Relaxed crystal structures

Rb2BaW2O8 (C2/c), relaxed in r2SCAN:
{"group": "C2/c", "cell": {"a": 15.08, "b": 6.14, "c": 10.769, "beta": 105.49}, "sites": [["Ba", "4e", 0, 0.3124, 0.25], ["Rb", "8f", 0.2925, 0.2378, 0.3501], ["W", "8f", 0.6018, 0.2654, 0.4522], ["O", "8f", 0.6606, 0.054, 0.3933], ["O", "8f", 0.6242, 0.5263, 0.3939], ["O", "8f", 0.6331, 0.2638, 0.6241], ["O", "8f", 0.4833, 0.2, 0.3944]]}

Cs3NaW2O8 (P-3m1), relaxed in r2SCAN:
{"group": "P-3m1", "cell": {"a": 6.361, "c": 8.253}, "sites": [["Na", "1a", 0, 0, 0], ["Cs", "1b", 0, 0, 0.5], ["Cs", "2d", "1/3", "2/3", 0.8301], ["W", "2d", "1/3", "2/3", 0.265], ["O", "2d", "1/3", "2/3", 0.4792], ["O", "6i", 0.1812, 0.8188, 0.1893]]}

Cs3NaW2O8 (Pmn21), relaxed in r2SCAN:
{"group": "Pmn2_1", "cell": {"a": 6.165, "b": 8.348, "c": 11.429}, "sites": [["Na", "2a", 0, 0.7935, 0.7], ["Cs", "2a", 0, 0.2761, 0.7476], ["Cs", "2a", 0, 0.4309, 0.3995], ["Cs", "2a", 0, 0.8816, 0.0512], ["W", "2a", 0, 0.9741, 0.3799], ["W", "2a", 0, 0.3954, 0.0695], ["O", "2a", 0, 0.772, 0.3288], ["O", "2a", 0, -0.0069, 0.5362], ["O", "4b", 0.2331, 0.0731, 0.3231], ["O", "2a", 0, 0.2075, -0.0018], ["O", "2a", 0, 0.5433, 0.9567], ["O", "4b", 0.2373, 0.4181, 0.1575]]}

Cs3NaW2O8 (P-4), relaxed in r2SCAN:
{"group": "P-4", "cell": {"a": 6.106, "c": 9.653}, "sites": [["Na", "1a", 0, 0, 0], ["Cs", "1c", 0.5, 0.5, 0], ["Cs", "2g", 0, 0.5, 0.6366], ["W", "2g", 0, 0.5, 0.2388], ["O", "4h", 0.1139, 0.2882, 0.1321], ["O", "4h", 0.2071, 0.6106, 0.3463]]}
